Relaxed structures from a DFT study of Mo(N(CH3)2) adsorbed on Mo/N-terminated β-Mo2N(001)

They can include metastable forms and reference structures, such as a clean host or a free molecule. Learned potentials proposed many of the starting structures, and made any amorphous part.

A slab (C2H6Mo73N37), relaxed in rev-vdW-DF2 with the first 72 atoms held:
118
Lattice="12.0037 0 0 -3.0009 9.0027 0 0 0 27.5" pbc="T T F"
Mo 1.511 1.5 6
Mo 7.512 1.5 6
Mo -1.49 4.501 6
Mo 4.511 4.501 6
Mo 1.51 7.502 6
Mo 7.512 7.502 6
N 0.01 0 6.094
N 6.012 0 6.094
N 3.011 3.001 6.094
N 9.013 3.001 6.094
N 0.01 6.002 6.094
N 6.012 6.002 6.094
Mo 4.511 1.5 6.189
Mo 10.513 1.5 6.189
Mo 1.511 4.501 6.189
Mo 7.512 4.501 6.189
Mo -1.49 7.502 6.189
Mo 4.511 7.502 6.189
Mo 3.011 0 7.997
Mo 9.013 0 7.997
Mo 0.01 3.001 7.997
Mo 6.012 3.001 7.997
Mo 3.011 6.002 7.997
Mo 9.013 6.002 7.997
N 1.511 1.5 8.091
N 7.512 1.5 8.091
N -1.49 4.501 8.091
N 4.511 4.501 8.091
N 1.51 7.502 8.091
N 7.512 7.502 8.091
Mo 0.01 0 8.185
Mo 6.012 0 8.185
Mo 3.011 3.001 8.185
Mo 9.013 3.001 8.185
Mo 0.01 6.002 8.185
Mo 6.012 6.002 8.185
Mo 4.511 1.5 9.993
Mo 10.513 1.5 9.993
Mo 1.511 4.501 9.993
Mo 7.512 4.501 9.993
Mo -1.49 7.502 9.993
Mo 4.511 7.502 9.993
N 3.011 0 10.088
N 9.013 0 10.088
N 0.01 3.001 10.088
N 6.012 3.001 10.088
N 3.011 6.002 10.088
N 9.013 6.002 10.088
Mo 1.511 1.5 10.182
Mo 7.512 1.5 10.182
Mo -1.49 4.501 10.182
Mo 4.511 4.501 10.182
Mo 1.51 7.502 10.182
Mo 7.512 7.502 10.182
Mo 0.01 0 11.99
Mo 6.012 0 11.99
Mo 3.011 3.001 11.99
Mo 9.013 3.001 11.99
Mo 0.01 6.002 11.99
Mo 6.012 6.002 11.99
N 4.511 1.5 12.084
N 10.513 1.5 12.084
N 1.511 4.501 12.084
N 7.512 4.501 12.084
N -1.49 7.502 12.084
N 4.511 7.502 12.084
Mo 3.011 0 12.178
Mo 9.013 0 12.178
Mo 0.01 3.001 12.178
Mo 6.012 3.001 12.178
Mo 3.011 6.002 12.178
Mo 9.013 6.002 12.178
N 5.996 0.018 14.05
N -2.975 8.986 14.05
Mo 7.52 1.513 14.147
N 3.009 3.003 14.053
N 9.017 2.999 14.065
Mo -1.491 4.487 14.138
Mo 4.512 4.516 14.138
N 0.012 6 14.053
N 6.008 6.004 14.064
Mo 7.505 7.489 14.148
Mo 1.526 1.489 14.16
Mo 4.473 1.471 14.249
Mo 10.521 1.482 14.241
Mo -1.452 7.532 14.249
Mo 1.494 7.513 14.16
Mo 4.502 7.521 14.241
Mo 1.51 4.502 14.256
Mo 7.512 4.501 14.264
Mo 0.001 0.04 16.043
Mo 3.011 0 15.992
Mo 9.012 0 15.982
Mo 0.022 2.999 15.981
Mo 2.977 2.996 16.049
Mo 6.002 3.007 16.047
Mo 0.043 6.007 16.049
Mo 2.998 6.003 15.981
Mo 9.022 5.996 16.047
Mo 3.02 8.963 16.042
Mo 8.961 3.04 16.115
Mo 6.062 5.963 16.115
N 7.502 1.435 16.28
N 1.52 1.486 16.343
N -1.412 4.489 16.264
N 4.432 4.514 16.264
N 1.501 7.517 16.343
N 7.522 7.569 16.28
Mo 7.511 4.503 17.617
N 7.508 4.509 19.576
H 8.824 2.871 19.732
H 6.19 6.146 19.722
C 8.269 3.567 20.379
C 6.746 5.455 20.372
H 7.601 2.974 21.033
H 8.997 4.095 21.025
H 6.018 4.931 21.022
H 7.413 6.053 21.023

A slab (C2H6Mo73N37), relaxed in rev-vdW-DF2 with the first 72 atoms held:
118
Lattice="12.0037 0 0 -3.0009 9.0027 0 0 0 27.5" pbc="T T F"
Mo 1.511 1.5 6
Mo 7.512 1.5 6
Mo -1.49 4.501 6
Mo 4.511 4.501 6
Mo 1.51 7.502 6
Mo 7.512 7.502 6
N 0.01 0 6.094
N 6.012 0 6.094
N 3.011 3.001 6.094
N 9.013 3.001 6.094
N 0.01 6.002 6.094
N 6.012 6.002 6.094
Mo 4.511 1.5 6.189
Mo 10.513 1.5 6.189
Mo 1.511 4.501 6.189
Mo 7.512 4.501 6.189
Mo -1.49 7.502 6.189
Mo 4.511 7.502 6.189
Mo 3.011 0 7.997
Mo 9.013 0 7.997
Mo 0.01 3.001 7.997
Mo 6.012 3.001 7.997
Mo 3.011 6.002 7.997
Mo 9.013 6.002 7.997
N 1.511 1.5 8.091
N 7.512 1.5 8.091
N -1.49 4.501 8.091
N 4.511 4.501 8.091
N 1.51 7.502 8.091
N 7.512 7.502 8.091
Mo 0.01 0 8.185
Mo 6.012 0 8.185
Mo 3.011 3.001 8.185
Mo 9.013 3.001 8.185
Mo 0.01 6.002 8.185
Mo 6.012 6.002 8.185
Mo 4.511 1.5 9.993
Mo 10.513 1.5 9.993
Mo 1.511 4.501 9.993
Mo 7.512 4.501 9.993
Mo -1.49 7.502 9.993
Mo 4.511 7.502 9.993
N 3.011 0 10.088
N 9.013 0 10.088
N 0.01 3.001 10.088
N 6.012 3.001 10.088
N 3.011 6.002 10.088
N 9.013 6.002 10.088
Mo 1.511 1.5 10.182
Mo 7.512 1.5 10.182
Mo -1.49 4.501 10.182
Mo 4.511 4.501 10.182
Mo 1.51 7.502 10.182
Mo 7.512 7.502 10.182
Mo 0.01 0 11.99
Mo 6.012 0 11.99
Mo 3.011 3.001 11.99
Mo 9.013 3.001 11.99
Mo 0.01 6.002 11.99
Mo 6.012 6.002 11.99
N 4.511 1.5 12.084
N 10.513 1.5 12.084
N 1.511 4.501 12.084
N 7.512 4.501 12.084
N -1.49 7.502 12.084
N 4.511 7.502 12.084
Mo 3.011 0 12.178
Mo 9.013 0 12.178
Mo 0.01 3.001 12.178
Mo 6.012 3.001 12.178
Mo 3.011 6.002 12.178
Mo 9.013 6.002 12.178
N 0.007 6 14.044
N 6.025 5.986 14.048
N 3.01 8.999 14.04
N 3.008 3.008 14.054
N 9.026 2.977 14.059
Mo 4.544 4.482 14.148
Mo 1.475 7.556 14.052
N -2.987 9 14.06
Mo 1.496 1.519 14.159
Mo 7.501 1.459 14.183
Mo 1.437 4.432 14.225
Mo -1.481 4.495 14.162
Mo 7.511 4.466 14.248
Mo 7.499 7.504 14.159
Mo 4.559 7.551 14.232
Mo 4.521 1.513 14.268
Mo 10.542 1.514 14.26
Mo -1.478 7.511 14.256
Mo 2.999 0.009 15.968
Mo 0.009 3.004 15.992
Mo 6.004 3.007 16.008
Mo 9.013 3.024 16.049
Mo -0.035 5.977 16.044
Mo 9.011 5.985 15.977
Mo 5.968 8.914 16.046
Mo 3.018 2.983 16.052
Mo 3.008 6.051 16.078
Mo 6.042 6.1 16.1
Mo -2.96 8.996 16.055
N 1.433 7.534 16.168
Mo 3.133 8.961 16.172
N 1.496 1.527 16.342
N 7.551 1.537 16.311
N 4.536 4.468 16.297
N 7.588 7.516 16.325
N 10.506 4.489 16.352
Mo 4.207 6.905 17.813
N 3.285 8.732 18.349
H 1.45 7.684 18.605
H 8.091 0.81 18.655
C 7.106 0.672 19.124
C 2.05 8.453 19.108
H 4.441 0.37 19.191
H 6.613 1.662 19.181
H 2.287 8.112 20.134
H 7.253 0.3 20.155

A slab (C2H6Mo73N37), relaxed in rev-vdW-DF2 with the first 72 atoms held:
118
Lattice="12.0037 0 0 -3.0009 9.0027 0 0 0 27.5" pbc="T T F"
Mo 1.511 1.5 6
Mo 7.512 1.5 6
Mo -1.49 4.501 6
Mo 4.511 4.501 6
Mo 1.51 7.502 6
Mo 7.512 7.502 6
N 0.01 0 6.094
N 6.012 0 6.094
N 3.011 3.001 6.094
N 9.013 3.001 6.094
N 0.01 6.002 6.094
N 6.012 6.002 6.094
Mo 4.511 1.5 6.189
Mo 10.513 1.5 6.189
Mo 1.511 4.501 6.189
Mo 7.512 4.501 6.189
Mo -1.49 7.502 6.189
Mo 4.511 7.502 6.189
Mo 3.011 0 7.997
Mo 9.013 0 7.997
Mo 0.01 3.001 7.997
Mo 6.012 3.001 7.997
Mo 3.011 6.002 7.997
Mo 9.013 6.002 7.997
N 1.511 1.5 8.091
N 7.512 1.5 8.091
N -1.49 4.501 8.091
N 4.511 4.501 8.091
N 1.51 7.502 8.091
N 7.512 7.502 8.091
Mo 0.01 0 8.185
Mo 6.012 0 8.185
Mo 3.011 3.001 8.185
Mo 9.013 3.001 8.185
Mo 0.01 6.002 8.185
Mo 6.012 6.002 8.185
Mo 4.511 1.5 9.993
Mo 10.513 1.5 9.993
Mo 1.511 4.501 9.993
Mo 7.512 4.501 9.993
Mo -1.49 7.502 9.993
Mo 4.511 7.502 9.993
N 3.011 0 10.088
N 9.013 0 10.088
N 0.01 3.001 10.088
N 6.012 3.001 10.088
N 3.011 6.002 10.088
N 9.013 6.002 10.088
Mo 1.511 1.5 10.182
Mo 7.512 1.5 10.182
Mo -1.49 4.501 10.182
Mo 4.511 4.501 10.182
Mo 1.51 7.502 10.182
Mo 7.512 7.502 10.182
Mo 0.01 0 11.99
Mo 6.012 0 11.99
Mo 3.011 3.001 11.99
Mo 9.013 3.001 11.99
Mo 0.01 6.002 11.99
Mo 6.012 6.002 11.99
N 4.511 1.5 12.084
N 10.513 1.5 12.084
N 1.511 4.501 12.084
N 7.512 4.501 12.084
N -1.49 7.502 12.084
N 4.511 7.502 12.084
Mo 3.011 0 12.178
Mo 9.013 0 12.178
Mo 0.01 3.001 12.178
Mo 6.012 3.001 12.178
Mo 3.011 6.002 12.178
Mo 9.013 6.002 12.178
N -0.006 0.02 14.049
N 3.026 8.989 14.048
Mo 1.52 1.51 14.143
N 3.015 3.002 14.058
N 9.012 3 14.052
Mo -1.49 4.514 14.134
Mo 4.52 4.481 14.119
N 0.005 6.004 14.058
N 6.017 6 14.051
Mo 1.493 7.501 14.127
Mo 4.519 1.485 14.242
Mo 7.521 1.491 14.16
Mo 10.465 1.46 14.248
Mo -1.49 7.528 14.239
Mo 7.493 7.51 14.156
Mo 1.532 4.524 14.259
Mo 7.516 4.499 14.252
Mo 4.536 7.517 14.256
Mo 6.005 0.037 16.041
Mo 9.015 0.005 15.989
Mo 6.012 3.003 15.985
Mo 8.968 2.98 16.045
Mo 3.052 6.027 16.043
Mo 6.052 6.003 16.048
Mo 9.003 6.002 15.979
Mo 9.011 8.949 16.038
Mo 0.005 8.992 15.983
Mo -0.04 2.968 16.122
Mo 2.96 3.067 16.11
Mo 0.095 5.973 16.111
N 10.43 4.523 16.238
N 1.51 1.426 16.254
N 7.511 1.484 16.345
N 4.583 4.494 16.251
N 7.496 7.513 16.343
N 1.524 7.566 16.267
Mo 1.49 4.483 17.572
N 0.077 3.09 18.363
H -1.469 4.528 18.647
H 1.517 1.547 18.664
H -0.175 1.076 19.019
H 10.072 2.839 19.03
C 0.567 1.9 19.081
C -1.111 3.586 19.078
H -0.873 3.751 20.146
H 0.715 2.136 20.15

A slab (C2H6Mo73N37), relaxed in rev-vdW-DF2 with the first 72 atoms held:
118
Lattice="12.0037 0 0 -3.0009 9.0027 0 0 0 27.5" pbc="T T F"
Mo 1.511 1.5 6
Mo 7.512 1.5 6
Mo -1.49 4.501 6
Mo 4.511 4.501 6
Mo 1.51 7.502 6
Mo 7.512 7.502 6
N 0.01 0 6.094
N 6.012 0 6.094
N 3.011 3.001 6.094
N 9.013 3.001 6.094
N 0.01 6.002 6.094
N 6.012 6.002 6.094
Mo 4.511 1.5 6.189
Mo 10.513 1.5 6.189
Mo 1.511 4.501 6.189
Mo 7.512 4.501 6.189
Mo -1.49 7.502 6.189
Mo 4.511 7.502 6.189
Mo 3.011 0 7.997
Mo 9.013 0 7.997
Mo 0.01 3.001 7.997
Mo 6.012 3.001 7.997
Mo 3.011 6.002 7.997
Mo 9.013 6.002 7.997
N 1.511 1.5 8.091
N 7.512 1.5 8.091
N -1.49 4.501 8.091
N 4.511 4.501 8.091
N 1.51 7.502 8.091
N 7.512 7.502 8.091
Mo 0.01 0 8.185
Mo 6.012 0 8.185
Mo 3.011 3.001 8.185
Mo 9.013 3.001 8.185
Mo 0.01 6.002 8.185
Mo 6.012 6.002 8.185
Mo 4.511 1.5 9.993
Mo 10.513 1.5 9.993
Mo 1.511 4.501 9.993
Mo 7.512 4.501 9.993
Mo -1.49 7.502 9.993
Mo 4.511 7.502 9.993
N 3.011 0 10.088
N 9.013 0 10.088
N 0.01 3.001 10.088
N 6.012 3.001 10.088
N 3.011 6.002 10.088
N 9.013 6.002 10.088
Mo 1.511 1.5 10.182
Mo 7.512 1.5 10.182
Mo -1.49 4.501 10.182
Mo 4.511 4.501 10.182
Mo 1.51 7.502 10.182
Mo 7.512 7.502 10.182
Mo 0.01 0 11.99
Mo 6.012 0 11.99
Mo 3.011 3.001 11.99
Mo 9.013 3.001 11.99
Mo 0.01 6.002 11.99
Mo 6.012 6.002 11.99
N 4.511 1.5 12.084
N 10.513 1.5 12.084
N 1.511 4.501 12.084
N 7.512 4.501 12.084
N -1.49 7.502 12.084
N 4.511 7.502 12.084
Mo 3.011 0 12.178
Mo 9.013 0 12.178
Mo 0.01 3.001 12.178
Mo 6.012 3.001 12.178
Mo 3.011 6.002 12.178
Mo 9.013 6.002 12.178
N 5.991 6.011 14.041
N -2.983 8.999 14.032
N 6.003 0.004 14.056
N 3.001 2.997 14.066
N 9.028 2.996 14.079
N 0.018 5.993 14.059
Mo 7.569 7.477 14.052
Mo 1.492 1.477 14.173
Mo 7.532 1.514 14.159
Mo -1.447 4.46 14.17
Mo 4.507 4.489 14.166
Mo 7.471 4.507 14.206
Mo 4.416 7.413 14.209
Mo 1.526 7.497 14.164
Mo 4.494 1.493 14.261
Mo 10.539 1.51 14.298
Mo 1.523 4.52 14.268
Mo -1.468 7.521 14.251
Mo 9.029 6.033 15.948
Mo 6.046 2.971 15.994
Mo 5.998 5.918 16.037
Mo 3.025 6.007 15.998
Mo 5.95 8.828 15.987
Mo 0.032 9.001 15.997
Mo 6.025 0.041 16.053
Mo -0.02 3.015 16.062
Mo 3.016 3.033 16.061
Mo 8.989 3.296 16.105
Mo 0.012 6.067 16.052
Mo -0.031 0.139 16.165
N 7.535 7.409 16.177
N 1.566 1.516 16.294
N 7.589 1.531 16.29
N 4.511 4.473 16.344
N 1.556 7.524 16.336
N -1.413 4.612 16.368
Mo 9.936 1.313 17.445
N 11.649 0.417 18.331
H 0.795 2.19 18.598
H 7.566 7.605 18.617
C 0.583 1.238 19.11
C 8.316 8.221 19.13
H 1.544 0.709 19.257
H 9.224 7.606 19.288
H 0.16 1.468 20.105
H 7.925 8.507 20.124

A slab (C2H6Mo73N37), relaxed in rev-vdW-DF2 with the first 72 atoms held:
118
Lattice="12.0037 0 0 -3.0009 9.0027 0 0 0 27.5" pbc="T T F"
Mo 1.511 1.5 6
Mo 7.512 1.5 6
Mo -1.49 4.501 6
Mo 4.511 4.501 6
Mo 1.51 7.502 6
Mo 7.512 7.502 6
N 0.01 0 6.094
N 6.012 0 6.094
N 3.011 3.001 6.094
N 9.013 3.001 6.094
N 0.01 6.002 6.094
N 6.012 6.002 6.094
Mo 4.511 1.5 6.189
Mo 10.513 1.5 6.189
Mo 1.511 4.501 6.189
Mo 7.512 4.501 6.189
Mo -1.49 7.502 6.189
Mo 4.511 7.502 6.189
Mo 3.011 0 7.997
Mo 9.013 0 7.997
Mo 0.01 3.001 7.997
Mo 6.012 3.001 7.997
Mo 3.011 6.002 7.997
Mo 9.013 6.002 7.997
N 1.511 1.5 8.091
N 7.512 1.5 8.091
N -1.49 4.501 8.091
N 4.511 4.501 8.091
N 1.51 7.502 8.091
N 7.512 7.502 8.091
Mo 0.01 0 8.185
Mo 6.012 0 8.185
Mo 3.011 3.001 8.185
Mo 9.013 3.001 8.185
Mo 0.01 6.002 8.185
Mo 6.012 6.002 8.185
Mo 4.511 1.5 9.993
Mo 10.513 1.5 9.993
Mo 1.511 4.501 9.993
Mo 7.512 4.501 9.993
Mo -1.49 7.502 9.993
Mo 4.511 7.502 9.993
N 3.011 0 10.088
N 9.013 0 10.088
N 0.01 3.001 10.088
N 6.012 3.001 10.088
N 3.011 6.002 10.088
N 9.013 6.002 10.088
Mo 1.511 1.5 10.182
Mo 7.512 1.5 10.182
Mo -1.49 4.501 10.182
Mo 4.511 4.501 10.182
Mo 1.51 7.502 10.182
Mo 7.512 7.502 10.182
Mo 0.01 0 11.99
Mo 6.012 0 11.99
Mo 3.011 3.001 11.99
Mo 9.013 3.001 11.99
Mo 0.01 6.002 11.99
Mo 6.012 6.002 11.99
N 4.511 1.5 12.084
N 10.513 1.5 12.084
N 1.511 4.501 12.084
N 7.512 4.501 12.084
N -1.49 7.502 12.084
N 4.511 7.502 12.084
Mo 3.011 0 12.178
Mo 9.013 0 12.178
Mo 0.01 3.001 12.178
Mo 6.012 3.001 12.178
Mo 3.011 6.002 12.178
Mo 9.013 6.002 12.178
N 0.022 0 14.042
N 6.019 5.995 14.034
N 2.996 3.036 14.059
N 9.023 2.99 14.054
N 0.007 6.006 14.058
Mo 7.553 7.425 14.07
N 3.01 8.995 14.077
Mo 1.511 1.512 14.155
Mo 7.494 1.477 14.167
Mo 4.51 1.579 14.223
Mo 10.606 1.589 14.206
Mo -1.476 4.478 14.158
Mo 4.536 4.535 14.173
Mo -1.525 7.473 14.239
Mo 1.543 7.47 14.163
Mo 1.491 4.504 14.265
Mo 7.522 4.491 14.259
Mo 4.503 7.484 14.302
Mo 0.055 0.025 16.035
Mo 2.984 0.004 15.97
Mo 9.191 0.051 15.983
Mo 0.015 2.995 15.995
Mo 6.025 2.959 16.008
Mo 8.958 2.987 16.049
Mo 9.027 5.98 15.975
Mo 5.716 0.03 16.102
Mo 2.984 2.99 16.055
Mo -0.057 5.993 16.053
Mo 2.994 6.041 16.062
Mo 5.875 6.047 16.169
N 7.613 7.455 16.193
N 7.482 1.417 16.302
N 1.516 1.508 16.344
N 4.496 4.446 16.288
N 10.497 4.436 16.335
N 1.385 7.44 16.345
Mo 4.695 8.082 17.445
N 5.58 6.365 18.335
H 3.803 5.22 18.584
H 7.395 7.442 18.635
C 4.749 5.429 19.106
C 6.776 6.691 19.141
H 5.275 4.467 19.257
H 7.387 5.781 19.297
H 4.51 5.853 20.098
H 6.485 7.077 20.136
